Relaxed structures from a DFT study of these cases:
- Ir (Fm-3m)
- pseudomorphic Ir on bare TiN(100)

They can include metastable forms and reference structures, such as a clean host or a free molecule. Learned potentials proposed many of the starting structures, and made any amorphous part.

Whole layers (IrN8Ti8), relaxed in r2SCAN+rVV10 with the first 4 atoms held:
17
Lattice="2.4854 -1.6569 0 1.6569 2.4854 0 0 0 36.8" pbc="T T F"
Ti 0 0 2
N 2.071 0.414 2
N 0 0 4.112
Ti 2.071 0.414 4.112
Ti 0 0 6.236
N 2.071 0.414 6.227
N 2.485 -1.657 8.341
Ti 2.071 0.415 8.343
N 2.071 0.415 10.45
Ti 2.485 -1.657 10.463
Ti 2.07 0.415 12.549
N 2.485 -1.656 12.576
Ti 2.485 -1.656 14.647
N 2.07 0.415 14.714
N 2.485 -1.657 16.697
Ti 2.071 0.415 16.918
Ir 2.485 -1.657 18.651

Whole layers (IrN8Ti8, net moment 0.4 μB), relaxed in r2SCAN+rVV10 with the first 4 atoms held:
17
Lattice="2.4854 -1.6569 0 1.6569 2.4854 0 0 0 36.8" pbc="T T F"
Ti 0 0 2
N 2.071 0.414 2
N 0 0 4.112
Ti 2.071 0.414 4.112
Ti 2.485 -1.657 6.225
N 2.071 0.415 6.23
N 2.485 -1.656 8.331
Ti 2.07 0.415 8.351
N 2.07 0.415 10.446
Ti 2.484 -1.656 10.46
Ti 2.07 0.415 12.545
N 2.484 -1.656 12.582
N 2.07 0.415 14.678
Ti 2.484 -1.656 14.771
N 2.484 -1.656 16.742
Ti 2.07 0.416 17.189
Ir 2.069 0.416 19.396

Whole layers (IrN8Ti8), relaxed in r2SCAN+rVV10 with the first 4 atoms held:
17
Lattice="2.4854 -1.6569 0 1.6569 2.4854 0 0 0 36.8" pbc="T T F"
Ti 0 0 2
N 2.071 0.414 2
N 0 0 4.112
Ti 2.071 0.414 4.112
Ti 0 0 6.22
N 2.071 0.414 6.232
N 0 0 8.325
Ti 2.071 0.414 8.357
N 2.071 0.414 10.447
Ti 0 0 10.453
Ti 2.071 0.414 12.539
N 0 0 12.579
N 2.071 0.414 14.683
Ti 0 0 14.806
N 0 0 16.718
Ti 2.071 0.414 17.285
Ir 1.243 -0.828 19.269

Whole layers (IrN8Ti8), relaxed in PBEsol with the first 4 atoms held:
17
Lattice="2.4854 -1.6569 0 1.6569 2.4854 0 0 0 36.8" pbc="T T F"
Ti 0 0 2
N 2.071 0.414 2
N 0 0 4.112
Ti 2.071 0.414 4.112
Ti 0.002 -0.001 6.215
N 2.073 0.413 6.21
N 0.003 -0.002 8.306
Ti 2.074 0.412 8.311
Ti 0.004 -0.003 10.414
N 2.075 0.412 10.402
N 0.005 -0.003 12.512
Ti 2.076 0.411 12.485
Ti 0.006 -0.003 14.572
N 2.077 0.411 14.635
N 0.006 -0.003 16.607
Ti 2.077 0.411 16.791
Ir 0.006 -0.004 18.543

Whole layers (IrN8Ti8), relaxed in rev-vdW-DF2 with the first 4 atoms held:
17
Lattice="2.4854 -1.6569 0 1.6569 2.4854 0 0 0 36.8" pbc="T T F"
Ti 0 0 2
N 2.071 0.414 2
N 0 0 4.112
Ti 2.071 0.414 4.112
Ti 0 0 6.24
N 2.071 0.414 6.231
N 0 0 8.348
Ti 2.071 0.414 8.35
Ti 0 0 10.473
N 2.071 0.414 10.461
N 0 0 12.588
Ti 2.072 0.414 12.565
Ti 0 0 14.662
N 2.071 0.414 14.733
N 0 0 16.724
Ti 2.071 0.414 16.921
Ir 0 0 18.687

Whole layers (IrN8Ti8), relaxed in RPBE with the first 4 atoms held:
17
Lattice="2.4854 -1.6569 0 1.6569 2.4854 0 0 0 36.8" pbc="T T F"
Ti 0 0 2
N 2.071 0.414 2
N 0 0 4.112
Ti 2.071 0.414 4.112
Ti 2.485 -1.657 6.286
N 2.071 0.415 6.268
N 2.484 -1.656 8.422
Ti 2.07 0.415 8.419
Ti 2.484 -1.656 10.578
N 2.07 0.415 10.568
N 2.484 -1.656 12.725
Ti 2.07 0.415 12.709
Ti 2.483 -1.656 14.827
N 2.069 0.415 14.907
N 2.483 -1.655 16.941
Ti 2.069 0.416 17.152
Ir 2.483 -1.655 18.927

Whole layers (Ir2N8Ti8, net moment 1.4 μB), relaxed in r2SCAN+rVV10 with the first 4 atoms held:
18
Lattice="2.4854 -1.6569 0 1.6569 2.4854 0 0 0 36.8" pbc="T T F"
Ti 0 0 2
N 2.071 0.414 2
N 0 0 4.112
Ti 2.071 0.414 4.112
Ti 0 0 6.238
N 2.071 0.414 6.227
N 0 0 8.34
Ti 2.071 0.414 8.343
Ti 0 0 10.455
N 2.071 0.414 10.454
N 2.485 -1.657 12.564
Ti 2.071 0.414 12.558
Ti 2.485 -1.657 14.636
N 2.071 0.414 14.712
N 2.485 -1.657 16.745
Ti 2.071 0.414 16.817
Ir 2.484 -1.656 18.759
Ir 2.07 0.415 20.378

Whole layers (Ir2N8Ti8, net moment 0.7 μB), relaxed in r2SCAN+rVV10 with the first 4 atoms held:
18
Lattice="2.4854 -1.6569 0 1.6569 2.4854 0 0 0 36.8" pbc="T T F"
Ti 0 0 2
N 2.071 0.414 2
N 0 0 4.112
Ti 2.071 0.414 4.112
Ti 0 0 6.238
N 2.071 0.414 6.227
N 0 0 8.34
Ti 2.071 0.414 8.345
Ti 0.001 0 10.464
N 2.072 0.415 10.454
N 0 0 12.574
Ti 2.071 0.415 12.566
N 2.068 0.414 14.716
Ti 4.138 0.828 14.717
N 0.01 0.003 16.731
Ti 2.052 0.41 17.029
Ir 2.569 0.521 19.465
Ir 0.526 0.113 20.912

Whole layers (Ir2N8Ti8, net moment 0.7 μB), relaxed in r2SCAN+rVV10 with the first 4 atoms held:
18
Lattice="2.4854 -1.6569 0 1.6569 2.4854 0 0 0 36.8" pbc="T T F"
Ti 0 0 2
N 2.071 0.414 2
N 0 0 4.112
Ti 2.071 0.414 4.112
Ti 0 0 6.238
N 2.071 0.415 6.227
N 2.485 -1.656 8.341
Ti 2.071 0.415 8.345
Ti 2.485 -1.656 10.464
N 2.071 0.415 10.454
N 2.485 -1.656 12.575
Ti 2.071 0.415 12.566
N 2.072 0.412 14.717
Ti 1.658 2.482 14.718
N 2.483 -1.646 16.731
Ti 2.075 0.396 17.031
Ir 1.97 0.917 19.465
Ir 2.379 -1.125 20.913

Whole layers (Ir2N8Ti8), relaxed in PBEsol with the first 4 atoms held:
18
Lattice="2.4854 -1.6569 0 1.6569 2.4854 0 0 0 36.8" pbc="T T F"
Ti 0 0 2
N 2.071 0.414 2
N 0 0 4.112
Ti 2.071 0.414 4.112
N 2.071 0.414 6.21
Ti 1.656 2.485 6.217
Ti 2.07 0.414 8.314
N 4.141 0.828 8.304
N 2.07 0.413 10.408
Ti 4.141 0.828 10.403
Ti 2.069 0.413 12.496
N 4.141 0.827 12.502
N 2.069 0.413 14.626
Ti 4.14 0.827 14.565
Ti 2.069 0.413 16.695
N 4.14 0.827 16.668
Ir 4.14 0.827 18.656
Ir 2.069 0.413 20.254

Whole layers (Ir2N8Ti8), relaxed in rev-vdW-DF2 with the first 4 atoms held:
18
Lattice="2.4854 -1.6569 0 1.6569 2.4854 0 0 0 36.8" pbc="T T F"
Ti 0 0 2
N 2.071 0.414 2
N 0 0 4.112
Ti 2.071 0.414 4.112
Ti 0 0 6.241
N 2.071 0.414 6.232
N 0 0 8.346
Ti 2.071 0.414 8.353
Ti 0 0 10.463
N 2.071 0.414 10.467
N 0 0 12.579
Ti 2.071 0.414 12.575
Ti 0 0 14.658
N 2.071 0.414 14.726
N 0 0 16.78
Ti 2.071 0.414 16.825
Ir 0 0 18.792
Ir 2.072 0.414 20.442

Whole layers (Ir2N8Ti8), relaxed in RPBE with the first 4 atoms held:
18
Lattice="2.4854 -1.6569 0 1.6569 2.4854 0 0 0 36.8" pbc="T T F"
Ti 0 0 2
N 2.071 0.414 2
N 0 0 4.112
Ti 2.071 0.414 4.112
N 2.071 0.414 6.269
Ti 4.142 0.828 6.283
Ti 2.07 0.414 8.423
N 4.141 0.828 8.416
N 2.069 0.414 10.572
Ti 4.141 0.828 10.563
Ti 2.069 0.414 12.714
N 4.14 0.828 12.712
Ti 4.14 0.828 14.819
N 2.069 0.413 14.899
Ti 2.069 0.413 17.037
N 4.14 0.828 16.988
Ir 4.14 0.828 19.024
Ir 2.069 0.413 20.709

Whole layers (Ir3N8Ti8), relaxed in r2SCAN+rVV10 with the first 4 atoms held:
19
Lattice="2.4854 -1.6569 0 1.6569 2.4854 0 0 0 36.8" pbc="T T F"
Ti 0 0 2
N 2.071 0.414 2
N 0 0 4.112
Ti 2.071 0.414 4.112
Ti 0 0 6.24
N 2.072 0.414 6.227
N 0.001 0 8.343
Ti 2.072 0.415 8.343
Ti 0.001 0.001 10.463
N 2.072 0.415 10.453
N 0.001 0.001 12.57
Ti 2.073 0.415 12.556
Ti 0.002 0.001 14.644
N 2.073 0.415 14.722
N 0.002 0.001 16.721
Ti 2.073 0.415 16.862
Ir 0.002 0.001 18.737
Ir 2.073 0.415 20.612
Ir 0.002 0.001 22.141

Whole layers (Ir3N8Ti8, net moment 0.3 μB), relaxed in r2SCAN+rVV10 with the first 4 atoms held:
19
Lattice="2.4854 -1.6569 0 1.6569 2.4854 0 0 0 36.8" pbc="T T F"
Ti 0 0 2
N 2.071 0.414 2
N 0 0 4.112
Ti 2.071 0.414 4.112
Ti 0 0 6.236
N 2.071 0.414 6.228
N 0 0 8.34
Ti 2.071 0.414 8.344
Ti 0 0 10.466
N 2.071 0.414 10.452
Ti 2.07 0.414 12.562
N 4.141 0.828 12.578
N 2.067 0.414 14.71
Ti 4.136 0.827 14.721
N 0.008 0.002 16.733
Ti 2.054 0.411 17.065
Ir 2.495 0.502 19.444
Ir 0.46 0.096 21.067
Ir 2.54 0.512 22.614

Whole layers (Ir3N8Ti8), relaxed in PBEsol with the first 4 atoms held:
19
Lattice="2.4854 -1.6569 0 1.6569 2.4854 0 0 0 36.8" pbc="T T F"
Ti 0 0 2
N 2.071 0.414 2
N 0 0 4.112
Ti 2.071 0.414 4.112
N 2.07 0.413 6.21
Ti 4.141 0.828 6.219
Ti 2.068 0.413 8.312
N 4.139 0.827 8.308
N 2.067 0.412 10.406
Ti 4.138 0.826 10.412
Ti 2.066 0.412 12.493
N 4.138 0.826 12.506
N 2.066 0.412 14.639
Ti 4.137 0.826 14.568
N 4.138 0.826 16.641
Ti 2.067 0.412 16.734
Ir 4.139 0.827 18.634
Ir 2.068 0.413 20.477
Ir 4.14 0.827 22.011

Whole layers (Ir3N8Ti8), relaxed in rev-vdW-DF2 with the first 4 atoms held:
19
Lattice="2.4854 -1.6569 0 1.6569 2.4854 0 0 0 36.8" pbc="T T F"
Ti 0 0 2
N 2.071 0.414 2
N 0 0 4.112
Ti 2.071 0.414 4.112
N 2.07 0.414 6.231
Ti 4.142 0.828 6.244
Ti 2.07 0.413 8.352
N 4.141 0.828 8.351
N 2.069 0.413 10.466
Ti 4.14 0.827 10.473
Ti 2.068 0.413 12.575
N 4.14 0.827 12.585
N 2.068 0.413 14.742
Ti 4.139 0.827 14.663
N 4.139 0.827 16.755
Ti 2.068 0.413 16.871
Ir 4.139 0.827 18.777
Ir 2.068 0.413 20.66
Ir 4.139 0.827 22.238

Whole layers (Ir3N8Ti8), relaxed in RPBE with the first 4 atoms held:
19
Lattice="2.4854 -1.6569 0 1.6569 2.4854 0 0 0 36.8" pbc="T T F"
Ti 0 0 2
N 2.071 0.414 2
N 0 0 4.112
Ti 2.071 0.414 4.112
N 2.071 0.414 6.269
Ti 1.657 2.485 6.289
Ti 2.071 0.414 8.42
N 1.656 2.485 8.422
N 2.07 0.414 10.571
Ti 4.142 0.828 10.575
Ti 2.07 0.414 12.714
N 4.141 0.828 12.718
Ti 4.141 0.828 14.824
N 2.07 0.414 14.913
N 4.141 0.827 16.958
Ti 2.069 0.413 17.091
Ir 4.14 0.827 19.009
Ir 2.069 0.413 20.927
Ir 4.14 0.827 22.536
